Relaxed structures from a DFT study of interstitial H near the interface of monoclinic HfO2(001) on amorphous SiO2

They can include metastable forms and reference structures, such as a clean host or a free molecule. Learned potentials proposed many of the starting structures, and made any amorphous part.

A periodic cell (HHf100O356Si78, charge -1), relaxed in HSE06:
535
Lattice="11.5873 11.5557 0 -11.3424 11.5557 0 0 0 26.6217" pbc="T T T"
O 8.026 8.756 0.04
O 0.755 15.586 0.02
O -0.95 1.879 0.132
O 0.564 4.107 0.053
O 2.867 8.644 0.099
O -3.548 8.804 0.097
O -8.02 11.318 0.086
O 3.439 11.32 0.072
O -0.843 13.364 0.14
O 2.815 20.169 0.103
O 1.164 6.744 0.213
O -5.11 15.717 0.316
O 6.308 15.718 0.323
O 1.258 18.275 0.276
O -1.82 5.299 0.506
O 0.58 9.314 0.53
O 2.934 13.842 0.517
O -8.561 13.856 0.5
Hf -5.785 11.403 0.709
Hf 5.691 11.397 0.716
O -3.886 11.776 0.651
O 7.586 11.786 0.678
O -1.673 16.508 0.665
O 0.664 20.94 0.662
O 5.439 7.042 0.754
O -6.178 7.085 0.784
Hf 3.536 6.792 0.987
Hf -1.497 9.011 0.983
Hf 3.456 18.333 0.957
Hf -1.367 20.633 1.022
Hf 0.81 2.245 1.235
Hf 0.917 13.797 1.226
Hf -3.685 4.484 1.262
Hf -3.477 16.012 1.289
Hf -2.223 12.332 1.435
Hf 9.26 12.366 1.422
Hf -6.537 14.785 1.397
Hf 4.852 14.761 1.39
Hf -9.07 10.088 1.533
Hf 2.402 10.11 1.549
Hf 0.045 17.073 1.472
Hf 0.129 5.592 1.586
Hf -4.723 7.954 1.633
Hf 6.843 7.962 1.662
O 3.648 4.908 1.779
O -10.141 11.894 1.794
O 1.322 11.871 1.781
O 8.437 14.238 1.831
O 3.737 16.436 1.766
O -5.601 9.731 1.902
O 5.89 9.707 1.893
O -3.069 14.169 1.883
O -0.863 18.876 1.925
O -0.844 7.352 2.005
O -3.743 6.172 2.442
O -1.334 10.675 2.411
O 10.129 10.697 2.408
O -5.855 13.012 2.379
O 5.603 13.013 2.378
O 0.981 15.347 2.532
O -3.592 17.718 2.486
O 0.908 3.791 2.553
O -8.182 8.4 2.574
O 3.288 8.368 2.574
O -2.871 8.66 2.715
O 8.586 8.71 2.734
O -0.64 1.755 2.753
O 1.693 6.277 2.811
O -7.586 10.987 2.771
O 3.892 10.968 2.752
O -0.517 13.293 2.754
O 6.428 15.574 2.837
O 1.838 17.863 2.784
O -5.055 15.559 2.864
O -1.159 5.113 3.216
O -7.802 14.408 3.227
O 3.645 14.401 3.218
O 1.26 9.742 3.279
O -3.193 12.088 3.323
O 8.284 12.127 3.308
O -0.977 16.72 3.343
O 1.392 21.322 3.305
O -5.581 7.581 3.497
O 5.892 7.57 3.478
Hf 2.714 16.198 3.65
Hf 2.633 4.612 3.692
Hf -1.99 6.973 3.699
Hf 4.849 9.342 3.737
Hf -6.636 9.356 3.739
Hf -11.109 11.565 3.662
Hf 0.33 11.555 3.657
Hf -4.195 13.831 3.706
Hf 7.262 13.848 3.699
Hf -1.861 18.534 3.716
Hf -7.367 12.614 4.024
Hf 4.089 12.616 4.023
Hf 1.767 7.934 4.131
Hf -2.809 10.275 4.105
Hf 8.66 10.312 4.116
Hf 1.897 19.486 4.108
Hf -0.608 3.359 4.16
Hf -5.174 5.694 4.169
Hf -0.483 14.913 4.161
Hf -5.023 17.234 4.179
O 2.06 12.336 4.412
O -9.401 12.36 4.423
O -2.61 3.045 4.516
O 4.321 5.392 4.492
O -4.818 10.026 4.475
O 6.652 10.037 4.47
O -2.489 14.607 4.519
O 4.425 16.939 4.483
O -0.126 19.188 4.516
O -0.248 7.56 4.559
O 5.979 12.869 5.043
O 1.305 3.644 5.109
O -3.264 5.93 5.108
O -0.924 10.542 5.053
O 10.543 10.57 5.057
O -5.487 12.86 5.056
O 1.426 15.189 5.097
O -3.129 17.49 5.136
O -7.819 8.244 5.161
O 3.644 8.249 5.157
O -0.308 1.479 5.35
O 4.372 10.716 5.34
O -0.189 13.01 5.343
O 2.063 6.081 5.415
O -2.518 8.374 5.374
O -7.098 10.72 5.351
O -4.739 15.332 5.409
O 6.722 15.328 5.392
O 2.166 17.637 5.405
O -2.397 19.948 5.382
O 1.361 8.965 5.922
O -3.187 11.275 5.947
O 8.275 11.304 5.945
O -7.746 13.613 5.91
O 3.717 13.597 5.903
O 1.49 20.513 5.936
O -0.97 4.396 5.958
O -0.842 15.902 5.997
O -5.519 6.585 6.054
O 5.954 6.6 6.054
Hf 1.6 1.746 6.288
Hf -2.988 4.061 6.342
Hf -0.617 8.621 6.335
Hf -5.19 10.962 6.295
Hf 6.273 10.967 6.296
Hf 1.714 13.296 6.276
Hf -0.483 20.187 6.329
Hf 3.93 6.361 6.373
Hf -2.859 15.609 6.354
Hf 4.035 17.914 6.362
Hf -8.361 9.653 6.738
Hf 3.105 9.657 6.737
Hf -1.443 11.968 6.71
Hf 10.029 11.981 6.714
Hf -6.026 14.307 6.725
Hf 5.433 14.31 6.717
Hf 0.773 5.069 6.785
Hf -3.777 7.345 6.786
Hf 0.894 16.617 6.779
Hf -3.642 18.906 6.792
O -9.331 11.448 7.045
O 2.133 11.445 7.04
O 4.365 4.537 7.15
O -4.759 9.117 7.106
O 6.71 9.126 7.105
O -2.387 13.779 7.133
O 9.093 13.799 7.138
O 4.481 16.09 7.142
O -0.152 6.857 7.236
O -0.05 18.404 7.209
O -0.588 10.274 7.648
O -0.464 21.837 7.648
O 1.651 3.361 7.722
O -5.137 12.606 7.671
O 6.328 12.61 7.665
O 1.773 14.909 7.713
O -2.897 5.658 7.769
O -7.469 7.958 7.769
O 3.999 7.964 7.767
O -2.772 17.213 7.782
O -6.681 10.521 7.936
O 4.781 10.525 7.928
O 0.105 1.294 7.958
O 2.447 5.921 8.039
O -2.115 8.193 8.031
O 0.224 12.846 7.95
O -4.318 15.181 8.006
O 7.142 15.184 7.996
O 2.565 17.476 8.032
O -1.988 19.753 8.035
O 2.008 9.304 8.506
O -2.509 11.638 8.531
O 8.955 11.645 8.527
O 4.399 13.989 8.541
O 2.137 20.865 8.514
O -0.313 4.709 8.621
O -7.063 13.99 8.55
O -0.176 16.273 8.631
O -4.801 7.034 8.684
O 6.665 7.038 8.685
Hf -5.799 8.806 8.937
Hf 5.668 8.809 8.934
Hf -10.373 11.117 8.875
Hf 1.087 11.114 8.868
Hf -3.432 13.425 8.903
Hf 8.034 13.431 8.9
Hf 3.322 4.211 8.972
Hf 3.442 15.766 8.964
Hf -1.235 6.513 9.061
Hf -1.111 18.071 9.057
Hf -6.639 12.152 9.288
Hf 4.825 12.155 9.283
Hf 0.159 2.897 9.377
Hf -4.367 5.205 9.432
Hf 2.489 7.558 9.446
Hf -2.088 9.829 9.356
Hf 9.381 9.834 9.354
Hf 0.282 14.451 9.368
Hf -4.239 16.764 9.436
Hf 2.616 19.114 9.444
O -4.076 9.54 9.729
O 7.392 9.543 9.726
O -8.636 11.819 9.673
O 2.829 11.813 9.665
O -1.827 2.443 9.876
O 0.525 7.109 9.919
O -1.705 14.003 9.867
O 5.216 16.448 9.862
O -6.247 16.456 9.859
O 0.65 18.676 9.906
O -0.21 10.132 10.203
O -0.085 21.693 10.204
O 2.021 3.182 10.317
O -4.755 12.398 10.261
O 6.71 12.4 10.256
O 2.143 14.734 10.305
O -2.506 5.382 10.401
O -7.039 7.736 10.392
O 4.423 7.741 10.388
O -2.379 16.942 10.406
O -6.328 10.229 10.515
O 5.139 10.231 10.508
O 0.587 12.548 10.545
O -4.004 14.849 10.537
O 7.459 14.848 10.534
O 0.467 0.997 10.555
O 2.83 5.604 10.632
O 2.953 17.157 10.627
O -1.775 7.916 10.729
O -1.648 19.475 10.727
O 2.109 8.837 11.104
O -2.496 10.947 11.142
O 8.972 10.951 11.141
O -7.022 13.173 11.078
O 4.441 13.176 11.068
O 2.235 20.394 11.104
O -0.213 3.875 11.258
O -0.088 15.423 11.254
O -4.752 6.119 11.519
Hf -9.019 12.771 11.532
Hf 2.442 12.765 11.52
O -4.627 17.679 11.517
Hf -2.249 3.629 11.587
Hf 4.711 5.93 11.616
Hf -4.405 10.458 11.602
Hf 7.064 10.457 11.598
Hf -2.122 15.184 11.585
Hf 4.831 17.482 11.618
Hf 0.114 8.253 11.703
Hf 0.24 19.812 11.697
Hf -0.71 11.531 11.826
Hf 10.756 11.535 11.831
Hf -5.211 13.757 11.794
Hf 6.252 13.755 11.792
Hf -7.616 9.47 11.898
Hf 3.85 9.469 11.891
Hf 1.556 4.593 12.03
Hf 1.68 16.144 12.019
O 3.022 11.142 12.345
Hf -3.055 7.031 12.377
O -3.946 8.757 12.374
O 7.527 8.757 12.372
O -8.447 11.143 12.351
Hf -2.927 18.586 12.374
O -6.33 15.418 12.475
O 5.131 15.409 12.49
O 1.46 6.875 12.568
O 1.584 18.429 12.559
O -0.448 9.837 12.71
O -0.32 21.395 12.709
O -1.707 13.205 12.791
O 9.756 13.205 12.801
O 2.663 14.443 12.843
O 2.548 2.897 12.864
O -4.139 12.229 12.88
O 7.324 12.227 12.88
O -7.465 7.713 13
O 4.003 7.716 12.996
O -3.727 14.628 13.045
O 7.735 14.626 13.043
O -2.116 4.942 13.092
O -6.012 10.516 13.088
O 5.458 10.505 13.08
O -1.986 16.496 13.091
O -0.983 7.071 13.171
O -10.656 12.211 13.161
O 0.808 12.206 13.151
O -0.855 18.627 13.162
O 3.289 5.395 13.26
O 3.409 16.946 13.261
Si -7.334 14.681 13.543
Si 4.117 14.658 13.538
Si 2.716 6.885 13.579
O -6.563 13.168 13.615
O 4.899 13.151 13.6
Si -3.092 13.26 13.64
Si 8.367 13.259 13.645
O 0.604 16.335 13.643
Si 2.834 18.436 13.578
O 0.474 4.782 13.653
Si -0.876 5.585 13.933
Si -0.744 17.142 13.924
Si -6.313 11.616 14.236
Si 5.151 11.603 14.228
O 1.6 9.816 14.263
O 1.721 21.374 14.268
O -3.398 6.93 14.36
O -3.266 18.48 14.359
Si -10.649 11.273 14.466
Si 0.819 11.273 14.459
O -7.379 15.141 15.045
O 2.303 7.4 15.059
O -0.683 11.009 15.06
O 3.92 11.04 15.066
O 10.775 11.009 15.059
O -7.546 11.063 15.079
O 4.012 15.067 15.052
O 2.414 18.951 15.056
O -3.137 13.23 15.263
O 8.311 13.233 15.269
O -5.208 11.807 15.387
O 6.249 11.801 15.384
O -1.046 5.394 15.537
Si 1.611 8.79 15.528
O -0.9 16.959 15.526
Si 1.73 20.344 15.53
O -2.506 9.097 15.577
O 8.956 9.094 15.573
O -9.844 11.945 15.725
O 1.631 11.952 15.71
Si -3.252 7.652 15.771
Si -3.119 19.198 15.773
O 0.066 8.632 15.944
Si -1.111 9.759 16.01
O 0.185 20.194 15.952
Si -0.996 21.318 16.011
Si -4.439 12.934 16.231
Si 7.004 12.935 16.232
Si -8.575 11.112 16.303
Si 2.896 11.115 16.292
O 6.766 7.827 16.424
O -4.71 7.852 16.416
O 6.114 14.289 16.439
O -5.324 14.286 16.457
Si -6.709 15.142 16.499
Si 4.72 15.133 16.486
O -9.011 9.581 16.673
O 2.448 9.59 16.674
O 4.88 16.71 16.776
O 4.816 5.143 16.868
O -2.467 6.864 16.98
O -2.319 18.419 16.978
Si -1.225 5.844 17.073
Si -1.074 17.401 17.064
O -1.207 10.309 17.509
O 10.236 10.315 17.508
O -7.822 14.499 17.462
O 3.646 14.515 17.51
O 0.108 6.594 17.598
O -7.948 11.855 17.579
O 3.537 11.868 17.554
O 0.26 18.145 17.597
O -6.897 7.703 17.66
O 4.57 7.707 17.66
O -4.103 12.311 17.682
O 7.321 12.32 17.691
Si -5.386 8.303 17.793
Si 6.088 8.287 17.797
O -5.138 9.886 17.888
O 6.351 9.869 17.888
Si 4.308 17.701 17.927
Si 4.17 6.159 17.958
O 2.582 6.005 18.058
O 2.728 17.562 18.119
O -1.446 4.663 18.203
O -1.291 16.2 18.172
Si -8.261 13.244 18.356
Si 3.203 13.232 18.365
O 1.511 1.731 18.692
Si -4.409 11.072 18.708
Si 7.043 11.071 18.716
O 1.631 13.242 18.692
Si 1.188 6.374 18.767
Si 1.318 17.936 18.789
Si -1.383 10.571 19.076
Si 10.077 10.592 19.074
O 6.64 7.646 19.194
O -4.826 7.671 19.191
O 5.076 17.202 19.255
O 4.842 5.723 19.356
O -2.979 10.67 19.37
O 8.483 10.704 19.379
O 10.881 11.939 19.433
O -0.593 11.92 19.456
O 1.354 7.707 19.644
Si -0.754 4.378 19.674
O 0.656 5.175 19.708
O -7.333 13.308 19.658
O 4.107 13.271 19.683
Si -0.622 15.917 19.651
O 0.775 16.734 19.72
O 1.459 19.274 19.664
Si 0.397 1.479 19.842
Si 0.52 13.011 19.85
O -0.694 9.373 19.924
O -5.484 11.41 19.858
O 5.952 11.371 19.864
O -0.574 20.955 19.926
O -0.447 2.836 19.99
O -0.305 14.38 19.981
Si -5.345 6.409 20.058
Si 6.108 6.402 20.081
O -4.039 16.892 20.23
O -4.107 5.424 20.313
O -9.622 10.15 20.438
Si 0.749 8.911 20.507
O 1.839 10.12 20.462
Si 0.872 20.501 20.508
Si 4.956 12.337 20.68
Si -6.494 12.369 20.66
O -1.678 4.874 20.906
O -1.583 16.406 20.853
O -10.137 12.576 21.187
O 1.321 12.55 21.2
Si -3.142 5.011 21.54
O -6.024 6.795 21.485
O -7.633 11.572 21.518
O -5.492 13.294 21.501
O 5.984 13.271 21.484
Si -3.056 16.534 21.464
O 5.564 6.808 21.559
Si 2.213 11.234 21.592
Si -9.232 11.264 21.564
O 3.816 11.548 21.557
O 5.37 15.728 22.022
O 0.567 8.478 22.059
O -3.569 15.128 22.136
O 7.895 15.143 22.147
O -6.081 15.759 22.067
O 0.703 20.105 22.069
Si -5.067 14.544 22.402
Si 6.401 14.532 22.38
O -3.113 17.775 22.517
Si 5.157 17.235 22.588
Si 5.137 5.704 22.668
O -3.176 6.205 22.656
O 1.727 10.607 23.024
O -9.671 10.654 23.011
O 3.67 17.335 23.14
O 3.644 5.878 23.187
Si 0.75 9.338 23.417
Si 0.918 20.972 23.423
H -1.256 19.124 23.516
O -5.448 5.85 23.856
O -0.69 9.822 23.937
O 6.24 13.947 23.89
O -5.258 13.989 23.917
O -5.197 17.359 23.94
Si -3.846 18.23 23.915
O -0.501 21.546 23.921
Si -4.059 6.627 23.967
O -4.351 8.185 24.231
O 7.066 8.213 24.175
O 1.747 4.682 24.343
O 1.961 15.89 24.321
O -0.198 3.013 24.424
O -1.215 12.253 24.352
O 10.178 12.357 24.375
O -0.243 14.583 24.45
O -3.186 10.41 24.5
O 8.313 10.394 24.482
Si 3.253 5.168 24.595
O 1.33 8.42 24.609
O -7.795 12.987 24.601
O 3.693 12.984 24.596
Si 3.373 16.614 24.576
O 1.451 20.048 24.62
O -0.258 17.185 24.701
O -0.713 5.524 24.756
Si -1.659 10.76 24.809
Si 9.811 10.836 24.809
Si -1.244 18.437 24.803
Si 5 13.939 24.91
Si -6.511 13.971 24.921
O -7.16 15.439 24.94
O 4.418 15.427 24.941
Si 0.55 15.862 25.049
Si 0.373 4.382 25.068
O -2.769 17.896 25.083
Si -0.373 1.654 25.228
Si -0.28 13.193 25.227
O -3.288 6.044 25.266
Si -4.2 9.415 25.295
Si 7.296 9.4 25.273
O 1.255 12.692 25.647
O -5.523 10.203 25.726
O -10.221 12.627 25.661
O 3.459 17.648 25.744
Si -1.759 6.223 25.764
O 3.437 6.187 25.767
O 5.99 10.183 25.754
O -0.715 19.49 25.931
O -1.313 7.729 26.008
Si -8.582 12.648 25.981
Si 2.891 12.66 25.971
Si 1.365 8.225 26.208
Si 1.222 19.774 26.226
O -1.499 10.739 26.422
O 9.963 10.813 26.425
O -6.109 13.384 26.391
O 5.388 13.357 26.385
